Relaxed structures from a DFT study of interstitial H in amorphous InGaZnO4 of low density (5.24 g/cm³)

They can include metastable forms and reference structures, such as a clean host or a free molecule. Learned potentials proposed many of the starting structures, and made any amorphous part.

A periodic cell (24 Ga, 1 H, 24 In, 96 O and 24 Zn atoms, charge -1), relaxed in HSE06:
169
Lattice="13.4749 0 0 0 13.4749 0 0 0 13.4749" pbc="T T T"
O 8.402 3.619 0.014
In 7.133 5.414 0.137
O 2.609 5.505 0.174
O 9.331 12.272 0.159
H 5.543 1.107 0.39
O 5.443 7.206 0.391
O 10.949 1.328 0.457
Zn 11.935 5.914 0.515
O 1.428 8.857 0.531
O 0.001 0.058 0.724
O 11.696 4.001 0.876
Zn 10.486 8.845 0.911
In 1.277 6.873 1.059
O 3.012 0.487 1.213
O 10.63 6.996 1.372
O 8.718 9.493 1.355
Zn 0.33 10.139 1.412
In 9.738 2.839 1.454
Ga 1.433 13.085 1.736
O 1.462 3.653 1.87
Zn 8.831 12.889 1.919
Zn 12.006 0.648 1.958
O 7.637 5.776 2.037
O 12.076 9.465 1.983
Zn 4.875 6.92 2.16
O 13.134 6.203 2.257
O 1.49 11.358 2.296
O 7.194 11.755 2.345
O 8.95 1.188 2.442
O 5.027 4.994 2.518
Zn 9.465 5.894 2.519
In 13.013 3.96 2.585
O 2.777 6.742 2.553
In 3.1 4.442 2.923
Ga 8.308 10.337 2.885
Ga 3.383 0.936 3.019
O 9.875 4.041 3.097
O 12.142 2.065 3.3
In 11.759 7.588 3.304
O 12.471 12.734 3.305
O 9.643 11.571 3.402
O 1.722 0.277 3.46
In 6.777 4.73 3.592
In 11.686 10.88 3.552
O 3.613 2.585 3.712
Ga 6.188 12.384 3.717
O 4.883 0.168 3.759
O 6.733 2.776 3.965
O 4.914 7.558 4.038
Zn 8.24 1.648 4.144
O 10.04 6.761 4.097
Ga 3.115 7.138 4.313
O 7.967 9.315 4.387
O 5.478 10.833 4.423
In 1.324 11.872 4.402
O 10.962 9.249 4.457
O 13.026 4.278 4.632
O 0.064 10.229 4.572
Zn 5.189 2.03 4.708
In 10.94 3.329 4.79
O 2.82 5.372 4.849
O 7.463 13.173 4.947
In 12.434 0.498 5.001
In 6.102 8.789 5.148
O 7.655 5.65 5.231
O 12.906 7.293 5.151
O 2.219 8.306 5.326
Zn 9.243 12.191 5.289
O 9.352 2.269 5.536
Ga 9.502 9.19 5.503
Ga 0.431 8.762 5.566
Ga 9.433 6.15 5.754
Ga 12.597 5.638 5.862
Ga 4.5 11.187 5.917
O 2.79 11.706 5.911
O 10.772 13.12 5.92
O 0.486 12.995 5.995
O 10.866 5.034 6.069
O 12.139 2.117 6.249
Zn 0.287 3.121 6.345
Ga 3.12 4.574 6.447
Ga 6.74 0.098 6.636
O 5.494 1.439 6.558
O 4.95 4.325 6.573
O 9.655 7.802 6.62
O 4.593 9.466 6.554
O 9.321 10.68 6.585
O 2.239 2.95 6.72
O 6.717 7.787 6.962
O 5.688 12.096 7.016
In 10.086 1.197 7.112
In 6.664 5.566 7.072
Zn 2.791 8.775 7.137
O 0.06 4.869 7.213
O 0.83 9.124 7.355
In 1.816 12.645 7.544
O 8.178 0.328 7.708
Ga 5.549 2.89 7.671
O 8.726 5.713 7.77
O 7.198 3.542 7.862
O 2.65 5.583 7.933
Zn 8.515 7.639 8.133
Zn 5.511 8.672 8.171
Zn 10.017 10.813 8.321
Ga 2.589 2.399 8.477
O 10.112 2.845 8.52
Ga 8.781 4.092 8.631
Ga 1.013 5.039 8.764
O 3.635 8.289 8.793
Ga 5.322 11.775 8.805
O 2.28 0.669 8.875
O 3.51 11.721 8.858
O 4.319 2.827 9.036
O 5.973 6.032 9.031
In 0.026 9.865 9.008
O 10.377 0.161 9.116
O 0.571 11.854 9.08
O 5.981 10.127 9.343
In 3.979 6.329 9.352
O 11.592 10.587 9.422
O 1.39 3.365 9.468
Zn 12.342 12.847 9.52
Ga 8.405 13.208 9.475
O 12.69 1.291 9.602
O 6.456 12.919 9.636
O 0.223 6.312 9.723
O 8.603 8.594 9.74
O 8.795 11.408 9.72
Ga 11 1.863 9.781
Ga 7.605 10.102 10.177
O 8.429 4.413 10.399
Zn 7.007 5.759 10.644
Zn 3.637 9.123 10.599
In 2.643 12.552 10.567
Zn 0.672 1.909 10.662
O 3.364 5.138 10.874
O 13.426 8.995 10.945
Zn 5.893 0.482 11.078
In 4.626 3.492 11.118
O 8.431 0.611 11.164
O 6.273 2.301 11.24
O 4.946 7.825 11.167
Ga 0.547 7.071 11.271
O 2.611 10.551 11.358
O 1.159 0.103 11.532
O 10.521 2.274 11.505
In 8.268 2.757 11.606
O 2.219 7.805 11.636
Zn 9.078 8.129 11.577
In 11.798 10.354 11.552
O 11.782 12.546 11.63
O 4.197 13.352 11.753
O 7.4 9.807 11.991
O 5.771 5.006 12.117
O 7.829 6.834 12.147
O 0.238 2.931 12.254
Ga 1.416 9.514 12.28
In 10.109 0.185 12.363
O 10.342 9.281 12.446
In 3.997 6.444 12.453
Zn 6.339 8.254 12.476
O 3.408 2.568 12.565
Ga 13.427 12.739 12.56
O 0.032 10.881 12.839
Zn 11.946 2.759 12.857
O 13.366 6.497 12.862
Ga 4.108 0.969 13.253
In 1.803 3.662 13.262
Zn 8.521 10.631 13.275

A periodic cell (24 Ga, 1 H, 24 In, 96 O and 24 Zn atoms, charge -1), relaxed in r2SCAN:
169
Lattice="13.4749 0 0 0 13.4749 0 0 0 13.4749" pbc="T T T"
O 8.271 3.641 0.093
In 6.881 5.433 0.313
O 2.734 5.593 0.298
O 5.385 7.324 0.269
O 9.203 12.308 0.269
Zn 11.994 5.954 0.55
O 1.326 8.842 0.513
O 10.865 1.346 0.559
O 13.43 0.115 0.786
O 11.696 4.045 0.854
O 2.874 0.546 1.008
Zn 10.443 8.851 0.981
In 1.351 6.919 1.208
O 10.659 7.001 1.385
Zn 0.287 10.148 1.437
In 9.636 2.898 1.514
O 8.695 9.504 1.454
O 1.346 3.806 1.742
Ga 1.387 13.1 1.796
Zn 11.945 0.665 2.023
O 12.035 9.511 2.022
O 7.665 5.811 2.142
Zn 4.806 7.167 2.079
Zn 8.709 12.929 2.052
O 5.055 5.151 2.165
O 1.544 11.338 2.208
O 13.152 6.291 2.305
O 8.791 1.264 2.508
O 7.127 11.679 2.525
In 12.936 3.976 2.614
Zn 9.488 5.909 2.584
H 5.86 9.366 2.576
In 3.118 4.521 2.657
O 2.896 6.888 2.682
Ga 3.514 1.016 2.76
Ga 8.335 10.329 3.021
O 10.143 4.1 3.102
O 5.571 8.627 3.123
O 5.162 0.466 3.328
O 12.596 12.736 3.301
O 12.214 2.02 3.382
O 3.68 2.681 3.45
In 11.797 7.66 3.381
O 9.669 11.615 3.441
O 2.001 0.186 3.458
In 11.731 10.924 3.634
In 6.478 5.082 3.723
Ga 6.076 12.432 3.84
O 10.068 6.835 4.143
Zn 8.133 1.813 4.212
O 6.757 3.131 4.185
In 1.535 11.722 4.349
O 0.21 10.111 4.434
Ga 3.212 6.898 4.521
Zn 5.209 2.146 4.584
O 11.046 9.319 4.622
O 8.035 9.379 4.58
O 13.032 4.267 4.674
O 2.622 5.148 4.75
O 5.029 6.589 4.785
In 10.992 3.312 4.877
O 7.513 13.274 4.95
In 12.569 0.473 5.036
In 6.392 8.149 5.101
O 12.957 7.302 5.226
O 7.644 6.016 5.267
Zn 9.256 12.268 5.306
O 2.341 8.22 5.378
Ga 4.862 11.214 5.537
O 9.38 2.261 5.574
Ga 0.561 8.732 5.58
Ga 9.577 9.284 5.679
Ga 9.486 6.233 5.825
Ga 12.638 5.639 5.906
O 2.973 11.295 5.91
O 0.655 12.855 5.918
O 10.869 13.093 5.921
O 10.889 5.068 6.117
O 4.995 9.472 6.151
O 12.217 2.071 6.321
Zn 0.345 3.119 6.338
O 5.451 1.402 6.446
Ga 3.146 4.49 6.367
O 4.964 4.224 6.526
Ga 6.761 0.123 6.63
O 2.272 2.858 6.684
O 9.362 10.812 6.688
O 9.711 7.85 6.758
Zn 3.021 9.266 6.878
O 5.775 12.067 6.997
In 10.129 1.153 7.134
In 6.647 5.497 7.119
O 0.101 4.843 7.244
O 6.791 7.686 7.217
O 0.936 9.411 7.29
In 1.935 12.434 7.466
Ga 5.552 2.815 7.625
O 8.172 0.361 7.752
O 7.235 3.429 7.786
O 8.738 5.649 7.799
O 2.74 5.555 7.854
Zn 5.578 8.89 7.987
Zn 8.546 7.566 8.266
Ga 2.618 2.286 8.423
Zn 10.061 11.017 8.404
O 10.145 2.791 8.562
Ga 8.769 4.008 8.645
O 3.698 8.481 8.565
Ga 1.143 5.055 8.736
O 2.269 0.549 8.786
O 3.525 11.573 8.787
Ga 5.335 11.808 8.754
O 4.346 2.672 9.029
O 10.375 0.079 9.131
O 5.885 5.661 9.113
In 0.095 9.81 9.056
In 4.02 6.504 9.246
O 0.681 11.83 9.209
O 1.46 3.335 9.407
O 5.972 10.17 9.383
O 11.671 10.693 9.472
Ga 8.311 13.237 9.523
Zn 12.32 12.757 9.564
O 12.68 1.186 9.707
O 0.332 6.339 9.689
O 6.357 13.012 9.65
Ga 10.966 1.776 9.848
O 8.629 8.577 9.845
O 8.757 11.447 9.791
Ga 7.618 10.086 10.214
O 8.373 4.328 10.408
Zn 3.776 9.301 10.388
In 2.488 12.465 10.411
Zn 0.586 2.09 10.602
Zn 6.98 5.696 10.71
O 3.246 5.277 10.768
Zn 5.655 0.605 11.009
In 4.503 3.595 11.035
O 4.943 7.861 10.969
O 13.407 8.929 10.999
O 8.367 0.634 11.192
Ga 0.628 7.005 11.292
O 2.624 10.531 11.304
O 6.093 2.336 11.463
O 10.466 2.221 11.558
O 2.248 7.827 11.647
In 11.8 10.352 11.614
O 3.969 13.431 11.604
In 8.14 2.746 11.696
Zn 9.049 8.088 11.698
O 11.765 12.577 11.723
O 1.31 0.202 11.784
O 7.376 9.835 12.035
O 5.651 5.036 12.145
O 0.085 2.963 12.199
O 7.773 6.79 12.187
O 3.01 2.737 12.329
Ga 1.451 9.499 12.264
In 3.958 6.536 12.362
Zn 6.325 8.254 12.355
In 10.025 0.187 12.452
O 10.322 9.288 12.508
Ga 13.394 12.786 12.635
Ga 2.886 0.956 12.687
O 0.084 10.921 12.816
Zn 11.836 2.753 12.9
O 0.104 6.157 12.861
In 1.499 4.077 13.098
Zn 8.458 10.635 13.372

A periodic cell (24 Ga, 1 H, 24 In, 96 O and 24 Zn atoms, charge -1), relaxed in HSE06:
169
Lattice="13.4749 0 0 0 13.4749 0 0 0 13.4749" pbc="T T T"
O 8.305 3.638 0.073
O 9.159 12.34 0.244
In 6.944 5.451 0.268
O 2.712 5.611 0.251
O 5.402 7.288 0.262
Zn 11.989 5.962 0.548
O 1.37 8.831 0.491
O 10.878 1.346 0.565
O 13.442 0.058 0.808
O 11.717 4.052 0.867
O 2.878 0.514 1.025
Zn 10.455 8.857 0.964
In 1.345 6.911 1.191
O 10.652 7.007 1.389
O 8.715 9.531 1.445
Zn 0.312 10.12 1.414
In 9.629 2.871 1.507
O 1.37 3.827 1.764
Ga 1.405 13.057 1.809
Zn 11.977 0.672 2.032
O 12.056 9.508 2.011
Zn 8.675 12.928 2.042
O 7.649 5.785 2.12
Zn 4.792 7.15 2.067
O 5.012 5.145 2.231
O 13.155 6.301 2.295
O 1.529 11.307 2.257
O 8.755 1.266 2.486
O 7.113 11.667 2.536
In 12.951 3.978 2.606
Zn 9.479 5.887 2.572
H 5.771 9.407 2.586
In 3.111 4.505 2.734
O 2.872 6.88 2.675
Ga 3.507 0.994 2.777
Ga 8.336 10.33 3.017
O 10.104 4.065 3.09
O 5.535 8.638 3.108
O 5.157 0.455 3.331
O 12.564 12.734 3.341
O 12.232 2.033 3.378
In 11.782 7.643 3.359
O 9.663 11.617 3.436
O 2.002 0.155 3.465
O 3.651 2.651 3.478
In 11.727 10.909 3.608
In 6.48 5.08 3.717
Ga 6.075 12.429 3.853
O 10.079 6.794 4.129
Zn 8.131 1.841 4.196
O 6.734 3.136 4.184
In 1.506 11.725 4.387
Ga 3.209 6.918 4.505
O 10.996 9.301 4.54
O 0.167 10.143 4.506
Zn 5.203 2.132 4.584
O 13.021 4.288 4.65
O 8.018 9.364 4.561
O 2.631 5.17 4.777
O 5.024 6.621 4.784
In 10.999 3.309 4.853
O 7.506 13.271 4.962
In 12.547 0.462 5.064
In 6.349 8.191 5.089
O 12.934 7.31 5.213
O 7.649 5.974 5.261
Zn 9.265 12.267 5.302
O 2.324 8.232 5.361
O 9.397 2.257 5.55
Ga 0.543 8.725 5.588
Ga 9.569 9.264 5.646
Ga 4.833 11.236 5.565
Ga 9.483 6.216 5.806
Ga 12.617 5.645 5.887
O 2.951 11.326 5.929
O 0.659 12.889 5.941
O 10.851 13.115 5.96
O 10.882 5.051 6.101
O 4.968 9.492 6.163
O 12.225 2.084 6.296
Zn 0.347 3.137 6.322
Ga 3.145 4.516 6.395
O 5.461 1.427 6.461
Ga 6.756 0.135 6.634
O 4.959 4.267 6.565
O 2.278 2.884 6.705
O 9.729 7.836 6.724
O 9.393 10.788 6.659
Zn 3.007 9.229 6.891
O 5.758 12.095 7.012
In 10.1 1.178 7.135
In 6.666 5.518 7.107
O 0.099 4.864 7.216
O 6.81 7.71 7.167
O 0.926 9.332 7.318
In 1.954 12.485 7.475
Ga 5.553 2.843 7.632
O 8.16 0.377 7.764
O 7.232 3.457 7.795
O 8.747 5.657 7.803
O 2.719 5.575 7.876
Zn 5.586 8.877 7.985
Zn 8.563 7.581 8.232
Ga 2.629 2.311 8.441
Zn 10.064 11.01 8.385
O 10.139 2.797 8.563
Ga 8.771 4.021 8.645
O 3.718 8.447 8.569
Ga 1.111 5.068 8.722
O 2.287 0.573 8.801
O 3.536 11.608 8.797
Ga 5.347 11.809 8.769
O 4.355 2.702 9.043
In 0.093 9.844 9.041
O 10.377 0.097 9.125
O 5.925 5.748 9.085
In 4.032 6.474 9.248
O 0.693 11.847 9.189
O 1.452 3.357 9.4
O 6.001 10.171 9.357
O 11.683 10.71 9.466
Ga 8.32 13.24 9.527
Zn 12.323 12.777 9.561
O 12.671 1.204 9.727
O 0.271 6.283 9.723
O 6.376 12.993 9.684
Ga 10.954 1.781 9.849
O 8.645 8.59 9.817
O 8.766 11.45 9.767
Ga 7.631 10.091 10.199
O 8.37 4.308 10.408
Zn 3.734 9.248 10.397
In 2.497 12.459 10.416
Zn 0.553 2.153 10.595
Zn 6.991 5.691 10.696
O 3.311 5.248 10.773
O 4.94 7.853 10.99
O 13.412 8.945 10.964
Zn 5.674 0.557 11.065
In 4.527 3.561 11.079
O 8.406 0.646 11.189
Ga 0.606 7.008 11.286
O 2.617 10.524 11.292
O 6.105 2.302 11.489
O 10.485 2.224 11.564
O 2.241 7.817 11.598
In 11.813 10.348 11.596
O 3.975 13.4 11.628
In 8.143 2.737 11.695
Zn 9.072 8.098 11.661
O 11.77 12.568 11.74
O 1.328 0.156 11.811
O 7.392 9.829 12.017
O 5.688 5.015 12.144
O 0.119 2.961 12.241
O 7.795 6.799 12.171
Ga 1.45 9.485 12.243
O 3.038 2.701 12.362
In 3.974 6.52 12.354
Zn 6.331 8.251 12.353
In 10.046 0.195 12.461
O 10.359 9.273 12.486
Ga 13.401 12.759 12.646
Ga 2.89 0.917 12.704
O 0.079 10.896 12.807
Zn 11.842 2.777 12.904
O 0.077 6.218 12.865
In 1.549 4.036 13.134
Zn 8.429 10.653 13.375

A periodic cell (24 Ga, 24 In, 96 O and 24 Zn atoms), relaxed in r2SCAN:
168
Lattice="13.4749 0 0 0 13.4749 0 0 0 13.4749" pbc="T T T"
O 8.139 3.537 0.14
O 9.458 12.131 0.191
O 2.78 5.527 0.339
O 5.432 7.348 0.285
In 6.832 5.445 0.387
O 1.375 8.879 0.478
Zn 12.111 5.966 0.562
O 13.457 0.156 0.708
O 10.714 1.284 0.705
O 2.979 0.462 0.935
O 11.77 4.097 1.006
Zn 10.338 8.786 1.069
In 1.458 6.971 1.188
O 10.699 6.928 1.401
O 8.57 9.445 1.439
Zn 0.271 10.158 1.378
In 9.216 2.511 1.556
O 1.465 3.695 1.714
Ga 1.436 13.115 1.701
O 12.044 9.475 1.923
Zn 12.022 0.617 2.018
Zn 9.05 12.507 2.02
O 5.16 5.263 2.115
O 7.75 5.898 2.134
Zn 4.964 7.434 2.135
O 1.502 11.359 2.165
O 13.292 6.299 2.276
O 7.196 11.677 2.442
O 8.182 0.889 2.526
In 3.258 4.516 2.518
Zn 9.575 5.629 2.495
In 13.112 3.919 2.617
O 3.032 7.011 2.616
Ga 3.57 0.987 2.714
Ga 7.415 9.853 2.804
O 5.86 8.862 3.075
O 9.6 3.677 3.177
O 3.753 2.67 3.345
In 11.82 7.549 3.314
O 12.702 12.701 3.302
Ga 6.816 13.241 3.306
O 1.995 0.261 3.354
O 12.15 2.023 3.356
O 5.119 0.363 3.495
In 11.717 10.848 3.548
O 9.957 11.912 3.55
In 6.536 5.189 3.71
O 6.61 3.166 4.016
O 10.367 6.294 4.097
Zn 8.203 2.261 4.239
In 1.318 11.89 4.266
Ga 3.223 6.866 4.439
O 10.891 9.164 4.356
O 0.141 10.155 4.504
Zn 5.145 2.16 4.647
O 12.983 4.299 4.631
O 2.71 5.099 4.647
O 7.911 9.441 4.587
In 10.997 3.37 4.843
O 5.051 6.688 4.773
In 12.278 0.483 4.986
O 7.595 13.258 5.012
O 12.911 7.306 5.223
In 6.174 8.404 5.166
O 7.753 5.794 5.296
Zn 9.293 12.237 5.337
O 2.277 8.11 5.354
Ga 9.505 9.256 5.518
O 9.441 2.253 5.594
Ga 0.516 8.729 5.559
Ga 9.544 6.12 5.794
O 0.396 12.979 5.832
Ga 12.603 5.644 5.908
O 2.77 11.814 5.866
O 10.819 13.088 6.174
O 12.181 2.114 6.292
Zn 0.328 3.079 6.345
Ga 3.165 4.469 6.307
O 10.918 4.976 6.293
O 4.679 9.47 6.402
O 5.471 1.412 6.474
O 4.986 4.225 6.525
Ga 6.782 0.122 6.61
O 9.685 7.799 6.583
O 9.438 10.712 6.637
Ga 4.264 11.226 6.62
O 2.283 2.847 6.681
O 5.881 12.02 7.036
In 6.701 5.508 7.104
Zn 2.847 8.574 7.092
In 10.08 1.217 7.232
O 0.174 4.848 7.167
O 6.767 7.707 7.15
O 0.927 9.194 7.341
In 1.612 12.757 7.374
Ga 5.597 2.835 7.648
O 8.14 0.375 7.817
O 7.291 3.424 7.778
O 2.763 5.538 7.813
O 8.751 5.681 7.875
Zn 5.545 8.728 8.145
Zn 8.614 7.61 8.172
Zn 10.124 10.911 8.338
Ga 2.658 2.347 8.442
O 10.174 2.839 8.641
O 3.748 11.544 8.555
Ga 8.784 4.044 8.695
Ga 1.141 5.052 8.692
O 3.697 8.264 8.727
O 2.358 0.577 8.769
Ga 5.57 11.745 8.873
O 4.375 2.734 9.049
O 5.966 5.639 9.114
In 0.135 9.825 9.066
O 0.716 11.859 9.114
O 10.356 0.163 9.261
In 4.056 6.284 9.305
O 1.443 3.342 9.405
O 6.139 10.076 9.362
O 11.721 10.706 9.479
Zn 12.249 12.769 9.59
Ga 8.418 13.222 9.574
O 12.713 1.194 9.689
O 0.406 6.369 9.651
O 8.784 8.529 9.809
O 8.88 11.414 9.76
O 6.501 12.923 9.816
Ga 11.021 1.842 9.923
Ga 7.776 10.028 10.199
In 2.562 12.416 10.246
O 8.372 4.291 10.464
Zn 3.693 9.063 10.551
Zn 0.578 2.113 10.65
Zn 7.004 5.682 10.75
O 3.237 5.194 10.863
O 5.018 7.763 11.01
O 13.427 8.907 10.998
Zn 5.734 0.513 11.122
In 4.516 3.519 11.117
O 2.565 10.488 11.129
O 8.39 0.611 11.278
Ga 0.681 7 11.271
O 6.081 2.261 11.55
O 3.993 13.341 11.513
In 11.776 10.326 11.637
O 1.358 0.14 11.694
O 10.521 2.213 11.657
In 8.124 2.705 11.717
O 2.306 7.825 11.666
Zn 9.121 7.984 11.675
O 11.804 12.571 11.685
O 7.425 9.812 11.991
O 5.667 4.991 12.179
O 7.804 6.754 12.205
Ga 1.428 9.524 12.232
O 2.965 2.656 12.291
O 0.017 2.945 12.255
In 10.086 0.163 12.447
In 4.018 6.485 12.425
Zn 6.391 8.25 12.371
O 10.338 9.209 12.536
Ga 2.909 0.863 12.612
Ga 13.437 12.782 12.572
O 0.195 6.133 12.834
O 0.096 10.921 12.774
Zn 11.768 2.817 13.071
In 1.494 4.052 13.08
Zn 8.529 10.544 13.328
